Relaxed structures: P-3m1 MgCl2(0001) on I-42d CuAlS2(101)

8 cells of MgCl2(0001) on 3 of CuAlS2(101), with [1-100] along [11-1]; the film is strained by +2.6% and −0.2% in the plane and −0.6% along its normal. The learned potential PET-MAD placed the film on the substrate, for up to three pairs of terminations. DFT then relaxed up to 6 Å on each side of the interface, with the rest of the substrate held and the rest of the film rigid, and the same atoms of each slab alone.

The interface (24 Al, 64 Cl, 24 Cu, 32 Mg and 48 S atoms), relaxed in r2SCAN+rVV10:
192
Lattice="-2.6386 5.8518 0 -13.193 -5.8518 0 0 0 56" pbc="T T F"
S -11.865 -4.226 7.555
S -9.227 1.626 7.555
S -3.95 1.626 7.555
S -11.886 -0.674 8.487
S -6.609 -0.674 8.487
S -3.97 5.178 8.487
Al -10.968 -2.648 8.713
Al -8.329 3.203 8.713
Al -3.052 3.203 8.713
Al -13.182 -4.879 9.193
Al -10.543 0.973 9.193
Al -5.266 0.973 9.193
S -14.42 -3.061 9.897
S -9.143 -3.061 9.897
S -6.504 2.791 9.897
Cu -13.037 -1.278 10.356
Cu -7.759 -1.278 10.356
Cu -5.121 4.574 10.356
S -14.541 0.417 11.01
S -9.264 0.417 11.01
S -3.987 0.417 11.01
Cu -10.596 -3.644 11.559
Cu -7.958 2.208 11.559
Cu -2.68 2.208 11.559
S -11.861 -1.848 12.236
S -6.584 -1.848 12.236
S -3.945 4.004 12.236
Al -10.554 -0.097 12.784
Al -5.277 -0.097 12.784
Al -2.639 5.755 12.784
S -11.839 1.663 13.373
S -6.562 1.664 13.373
S -1.285 1.664 13.373
Al -13.193 -2.428 13.961
Al -7.916 -2.428 13.961
Al -5.277 3.424 13.961
S -14.512 -0.683 14.519
S -9.235 -0.683 14.519
S -3.958 -0.683 14.519
Cu -13.193 1.093 15.139
Cu -7.916 1.093 15.139
Cu -2.639 1.093 15.139
S -11.908 -2.999 15.728
S -9.27 2.853 15.728
S -3.993 2.853 15.728
Cu -10.554 -1.238 16.317
Cu -5.277 -1.238 16.317
Cu -2.639 4.614 16.317
S -11.874 0.538 16.936
S -6.596 0.538 16.936
S -1.319 0.538 16.936
Al -13.193 -3.569 17.494
Al -10.554 2.283 17.494
Al -5.277 2.283 17.494
S -14.477 -1.809 18.083
S -9.2 -1.809 18.083
S -6.562 4.043 18.083
Al -13.193 -0.048 18.672
Al -7.916 -0.048 18.672
Al -2.639 -0.048 18.672
S -11.874 -4.156 19.229
S -9.235 1.696 19.229
S -3.958 1.696 19.229
Cu -10.554 -2.38 19.849
Cu -7.916 3.472 19.849
Cu -2.639 3.472 19.849
S -11.895 -0.612 20.432
S -6.62 -0.613 20.432
S -3.981 5.238 20.43
Cu -13.188 -4.708 21.038
Cu -10.548 1.148 21.044
Cu -5.273 1.146 21.04
S -14.508 -2.931 21.637
S -9.232 -2.926 21.64
S -6.593 2.925 21.638
Al -13.175 -1.204 22.193
Al -7.899 -1.199 22.196
Al -5.26 4.651 22.194
S -14.424 0.597 22.765
S -9.144 0.604 22.774
S -3.875 0.597 22.771
Al -10.46 -3.528 23.467
Al -7.82 2.338 23.469
Al -2.544 2.323 23.464
S -11.761 -1.685 23.916
S -6.485 -1.675 23.92
S -3.832 4.175 23.907
Cu -10.823 0.427 24.2
Cu -5.551 0.436 24.208
Cu -0.268 0.431 24.197
Cu -13.266 -2.837 24.905
Cu -7.984 -2.834 24.911
Cu -5.331 3.037 24.911
S -9.563 -4.161 25.389
S -6.913 1.723 25.393
S -1.65 1.688 25.388
Cl -4.733 -1.7 28.342
Cl -10.989 -0.961 28.349
Cl -4.386 1.96 28.328
Cl -11.341 -4.622 28.375
Cl -7.993 -3.158 28.391
Cl -14.275 -2.407 28.381
Cl -1.412 -0.253 28.356
Cl -7.705 0.454 28.41
Mg -13.409 -4.379 29.727
Mg -10.115 -2.91 29.707
Mg -13.079 -0.712 29.73
Mg -3.51 0.003 29.686
Mg -9.778 0.731 29.745
Mg -6.478 2.199 29.69
Mg -3.182 3.668 29.715
Mg -6.801 -1.46 29.76
Cl -12.195 -2.662 31.08
Cl -8.913 -1.222 31.099
Cl -15.175 -0.474 31.088
Cl -5.579 0.264 31.069
Cl -11.871 0.992 31.077
Cl -2.31 1.712 31.059
Cl -8.548 2.447 31.089
Cl -5.276 3.906 31.055
Cl -11.316 -4.582 34.156
Cl -8.018 -3.119 34.156
Cl -14.285 -2.387 34.156
Cl -4.72 -1.656 34.156
Cl -10.987 -0.924 34.156
Cl -1.422 -0.193 34.156
Cl -7.688 0.539 34.156
Cl -4.39 2.002 34.156
Mg -13.405 -4.335 35.507
Mg -10.107 -2.872 35.507
Mg -6.809 -1.409 35.507
Mg -13.075 -0.678 35.507
Mg -3.51 0.054 35.507
Mg -9.777 0.785 35.507
Mg -6.479 2.248 35.507
Mg -3.181 3.711 35.507
Cl -12.197 -2.627 36.858
Cl -8.898 -1.164 36.858
Cl -15.165 -0.432 36.858
Cl -5.6 0.299 36.858
Cl -11.867 1.031 36.858
Cl -2.302 1.762 36.858
Cl -8.569 2.494 36.858
Cl -5.27 3.957 36.858
Cl -11.316 -4.582 39.967
Cl -8.018 -3.119 39.967
Cl -14.285 -2.387 39.967
Cl -4.72 -1.656 39.967
Cl -10.987 -0.924 39.967
Cl -1.422 -0.193 39.967
Cl -7.688 0.539 39.967
Cl -4.39 2.002 39.967
Mg -13.405 -4.335 41.317
Mg -10.107 -2.872 41.317
Mg -6.809 -1.409 41.317
Mg -13.075 -0.678 41.317
Mg -3.51 0.054 41.317
Mg -9.777 0.785 41.317
Mg -6.479 2.248 41.317
Mg -3.181 3.711 41.317
Cl -12.197 -2.627 42.669
Cl -8.898 -1.164 42.669
Cl -15.165 -0.432 42.669
Cl -5.6 0.299 42.669
Cl -11.867 1.031 42.669
Cl -2.302 1.762 42.669
Cl -8.569 2.494 42.669
Cl -5.27 3.957 42.669
Cl -11.324 -4.556 45.755
Cl -8.025 -3.093 45.755
Cl -14.292 -2.362 45.755
Cl -4.727 -1.63 45.755
Cl -10.994 -0.899 45.755
Cl -1.429 -0.168 45.755
Cl -7.696 0.564 45.755
Cl -4.397 2.027 45.755
Mg -13.413 -4.309 47.104
Mg -10.115 -2.846 47.104
Mg -6.817 -1.383 47.104
Mg -13.084 -0.652 47.104
Mg -3.519 0.08 47.104
Mg -9.785 0.811 47.104
Mg -6.487 2.274 47.104
Mg -3.189 3.737 47.104
Cl -12.202 -2.6 48.467
Cl -8.904 -1.137 48.467
Cl -15.17 -0.405 48.467
Cl -5.606 0.326 48.467
Cl -11.872 1.058 48.467
Cl -2.307 1.789 48.467
Cl -8.574 2.521 48.467
Cl -5.276 3.984 48.467

The strained slab of P-3m1 MgCl2(0001) alone (64 Cl and 32 Mg atoms), relaxed in r2SCAN+rVV10:
96
Lattice="-2.6386 5.8518 0 -13.193 -5.8518 0 0 0 33.6" pbc="T T F"
Cl -11.31 -4.617 6.753
Cl -8.009 -3.154 6.754
Cl -14.277 -2.424 6.753
Cl -4.71 -1.693 6.753
Cl -10.979 -0.96 6.753
Cl -1.414 -0.231 6.753
Cl -7.681 0.503 6.753
Cl -4.383 1.966 6.754
Mg -13.399 -4.371 8.112
Mg -10.099 -2.906 8.112
Mg -6.8 -1.443 8.112
Mg -13.069 -0.712 8.113
Mg -3.503 0.019 8.113
Mg -9.77 0.751 8.113
Mg -6.472 2.212 8.113
Mg -3.173 3.676 8.114
Cl -12.189 -2.662 9.462
Cl -8.887 -1.197 9.463
Cl -15.157 -0.467 9.463
Cl -5.59 0.266 9.464
Cl -11.858 0.997 9.462
Cl -2.292 1.727 9.463
Cl -8.558 2.461 9.463
Cl -5.262 3.921 9.461
Cl -11.309 -4.576 12.537
Cl -8.011 -3.113 12.537
Cl -14.277 -2.381 12.537
Cl -4.713 -1.65 12.537
Cl -10.979 -0.918 12.537
Cl -1.414 -0.187 12.537
Cl -7.681 0.545 12.537
Cl -4.383 2.008 12.537
Mg -13.398 -4.329 13.887
Mg -10.1 -2.866 13.887
Mg -6.801 -1.403 13.887
Mg -13.068 -0.672 13.887
Mg -3.503 0.06 13.887
Mg -9.77 0.791 13.887
Mg -6.471 2.254 13.887
Mg -3.173 3.717 13.887
Cl -12.189 -2.621 15.239
Cl -8.891 -1.158 15.239
Cl -15.158 -0.426 15.239
Cl -5.593 0.305 15.239
Cl -11.859 1.037 15.239
Cl -2.294 1.768 15.239
Cl -8.561 2.5 15.239
Cl -5.263 3.963 15.239
Cl -11.309 -4.576 18.347
Cl -8.011 -3.113 18.347
Cl -14.277 -2.381 18.347
Cl -4.713 -1.65 18.347
Cl -10.979 -0.918 18.347
Cl -1.414 -0.187 18.347
Cl -7.681 0.545 18.347
Cl -4.383 2.008 18.347
Mg -13.398 -4.329 19.698
Mg -10.1 -2.866 19.698
Mg -6.801 -1.403 19.698
Mg -13.068 -0.672 19.698
Mg -3.503 0.06 19.698
Mg -9.77 0.791 19.698
Mg -6.471 2.254 19.698
Mg -3.173 3.717 19.698
Cl -12.189 -2.621 21.049
Cl -8.891 -1.158 21.049
Cl -15.158 -0.426 21.049
Cl -5.593 0.305 21.049
Cl -11.859 1.037 21.049
Cl -2.294 1.768 21.049
Cl -8.561 2.5 21.049
Cl -5.263 3.963 21.049
Cl -11.316 -4.55 24.135
Cl -8.018 -3.087 24.135
Cl -14.285 -2.356 24.135
Cl -4.72 -1.624 24.135
Cl -10.986 -0.893 24.135
Cl -1.421 -0.161 24.135
Cl -7.688 0.57 24.135
Cl -4.39 2.033 24.135
Mg -13.406 -4.303 25.485
Mg -10.108 -2.84 25.485
Mg -6.809 -1.377 25.485
Mg -13.076 -0.646 25.485
Mg -3.511 0.086 25.485
Mg -9.778 0.817 25.485
Mg -6.48 2.28 25.485
Mg -3.181 3.743 25.485
Cl -12.195 -2.594 26.847
Cl -8.896 -1.131 26.847
Cl -15.163 -0.399 26.847
Cl -5.598 0.332 26.847
Cl -11.865 1.064 26.847
Cl -2.3 1.795 26.847
Cl -8.567 2.527 26.847
Cl -5.268 3.99 26.847

The interface (24 Al, 64 Cl, 24 Cu, 32 Mg and 48 S atoms), relaxed in r2SCAN+rVV10:
192
Lattice="-2.6386 5.8518 0 -13.193 -5.8518 0 0 0 56" pbc="T T F"
S -14.845 -1.872 7.531
S -9.568 -1.872 7.531
S -4.291 -1.872 7.531
Cu -13.29 -3.168 8.14
Cu -8.013 -3.168 8.14
Cu -5.374 2.683 8.14
Cu -13.519 -0.597 8.769
Cu -8.242 -0.597 8.769
Cu -2.965 -0.597 8.769
S -11.763 -4.327 9.07
S -9.125 1.525 9.07
S -3.848 1.525 9.07
Al -10.469 -2.465 9.473
Al -7.831 3.387 9.473
Al -2.554 3.387 9.473
S -11.804 -0.74 10.187
S -6.527 -0.74 10.187
S -3.888 5.112 10.187
Al -13.202 -4.789 10.768
Al -10.564 1.062 10.768
Al -5.286 1.062 10.768
S -9.246 -3.051 11.326
S -6.608 2.801 11.326
S -1.331 2.801 11.326
Cu -13.194 -1.281 11.93
Cu -7.917 -1.281 11.93
Cu -5.279 4.571 11.93
S -14.547 0.474 12.525
S -9.27 0.474 12.525
S -3.993 0.474 12.525
Cu -10.554 -3.618 13.114
Cu -7.916 2.234 13.114
Cu -2.639 2.234 13.114
S -11.874 -1.842 13.733
S -6.596 -1.842 13.733
S -3.958 4.01 13.733
Al -10.554 -0.097 14.291
Al -5.277 -0.097 14.291
Al -2.639 5.755 14.291
S -11.839 1.663 14.88
S -6.562 1.664 14.88
S -1.285 1.664 14.88
Al -13.193 -2.428 15.469
Al -7.916 -2.428 15.469
Al -5.277 3.424 15.469
S -14.512 -0.683 16.026
S -9.235 -0.683 16.026
S -3.958 -0.683 16.026
Cu -13.193 1.093 16.646
Cu -7.916 1.093 16.646
Cu -2.639 1.093 16.646
S -11.908 -2.999 17.235
S -9.27 2.853 17.235
S -3.993 2.853 17.235
Cu -10.554 -1.238 17.824
Cu -5.277 -1.238 17.824
Cu -2.639 4.614 17.824
S -11.874 0.538 18.444
S -6.596 0.538 18.444
S -1.319 0.538 18.444
Al -13.193 -3.569 19.001
Al -10.554 2.283 19.001
Al -5.277 2.283 19.001
S -14.477 -1.809 19.59
S -9.2 -1.809 19.59
S -6.562 4.043 19.59
Al -13.179 -0.055 20.181
Al -7.899 -0.057 20.184
Al -2.622 -0.056 20.184
S -11.86 -4.159 20.733
S -9.219 1.692 20.732
S -3.941 1.694 20.733
Cu -10.558 -2.373 21.397
Cu -7.915 3.476 21.399
Cu -2.635 3.478 21.403
S -11.896 -0.587 21.953
S -6.616 -0.591 21.956
S -1.338 -0.588 21.956
Cu -13.058 -4.752 22.614
Cu -10.418 1.094 22.609
Cu -5.143 1.095 22.609
S -9.127 -2.95 23.079
S -14.398 -2.941 23.092
S -6.489 2.903 23.088
Al -13.165 -1.114 23.779
Al -7.889 -1.133 23.775
Al -2.611 -1.129 23.777
Al -10.934 -3.35 24.288
Al -8.3 2.484 24.286
Al -3.018 2.488 24.288
S -14.51 0.531 24.484
S -9.233 0.512 24.475
S -3.957 0.517 24.475
S -6.575 -1.781 25.412
S -11.813 -1.73 25.398
S -3.912 4.093 25.403
Cl -12.553 -3.201 28.421
Cl -9.241 -1.7 28.35
Cl -5.934 -0.213 28.409
Cl -12.222 0.498 28.359
Cl -2.646 1.234 28.374
Cl -8.899 1.952 28.375
Cl -5.637 3.42 28.408
Cl -2.297 4.88 28.412
Mg -8.365 -3.649 29.707
Mg -11.328 -1.459 29.711
Mg -1.767 -0.72 29.736
Mg -8.033 0.01 29.733
Mg -11.656 -5.12 29.77
Mg -5.069 -2.181 29.759
Mg -4.74 1.48 29.76
Mg -1.436 2.929 29.767
Cl -10.436 -3.397 31.089
Cl -7.166 -1.945 31.085
Cl -13.399 -1.209 31.106
Cl -3.85 -0.467 31.106
Cl -10.128 0.253 31.071
Cl -0.567 0.975 31.118
Cl -6.838 1.719 31.115
Cl -3.528 3.182 31.107
Cl -12.548 -3.121 34.178
Cl -9.249 -1.658 34.178
Cl -5.951 -0.195 34.178
Cl -12.218 0.537 34.178
Cl -2.653 1.268 34.178
Cl -8.919 1.999 34.178
Cl -5.621 3.462 34.178
Cl -2.323 4.925 34.178
Mg -11.668 -5.069 35.529
Mg -8.37 -3.606 35.529
Mg -5.071 -2.143 35.529
Mg -11.338 -1.412 35.529
Mg -1.773 -0.68 35.529
Mg -8.04 0.051 35.529
Mg -4.741 1.514 35.529
Mg -1.443 2.977 35.529
Cl -10.459 -3.361 36.881
Cl -7.161 -1.898 36.881
Cl -13.428 -1.166 36.881
Cl -3.863 -0.434 36.881
Cl -10.129 0.297 36.881
Cl -0.564 1.028 36.881
Cl -6.831 1.76 36.881
Cl -3.533 3.223 36.881
Cl -12.548 -3.121 39.989
Cl -9.249 -1.658 39.989
Cl -5.951 -0.195 39.989
Cl -12.218 0.537 39.989
Cl -2.653 1.268 39.989
Cl -8.919 1.999 39.989
Cl -5.621 3.462 39.989
Cl -2.323 4.925 39.989
Mg -11.668 -5.069 41.34
Mg -8.37 -3.606 41.34
Mg -5.071 -2.143 41.34
Mg -11.338 -1.412 41.34
Mg -1.773 -0.68 41.34
Mg -8.04 0.051 41.34
Mg -4.741 1.514 41.34
Mg -1.443 2.977 41.34
Cl -10.459 -3.361 42.691
Cl -7.161 -1.898 42.691
Cl -13.428 -1.166 42.691
Cl -3.863 -0.434 42.691
Cl -10.129 0.297 42.691
Cl -0.564 1.028 42.691
Cl -6.831 1.76 42.691
Cl -3.533 3.223 42.691
Cl -12.555 -3.096 45.777
Cl -9.256 -1.633 45.777
Cl -5.958 -0.17 45.777
Cl -12.225 0.562 45.777
Cl -2.66 1.293 45.777
Cl -8.927 2.025 45.777
Cl -5.628 3.488 45.777
Cl -2.33 4.951 45.777
Mg -11.676 -5.043 47.127
Mg -8.378 -3.58 47.127
Mg -5.08 -2.117 47.127
Mg -11.346 -1.385 47.127
Mg -1.781 -0.654 47.127
Mg -8.048 0.078 47.127
Mg -4.75 1.54 47.127
Mg -1.451 3.003 47.127
Cl -10.465 -3.334 48.489
Cl -7.166 -1.871 48.489
Cl -13.433 -1.139 48.489
Cl -3.868 -0.408 48.489
Cl -10.135 0.324 48.489
Cl -0.57 1.055 48.489
Cl -6.837 1.787 48.489
Cl -3.538 3.25 48.489
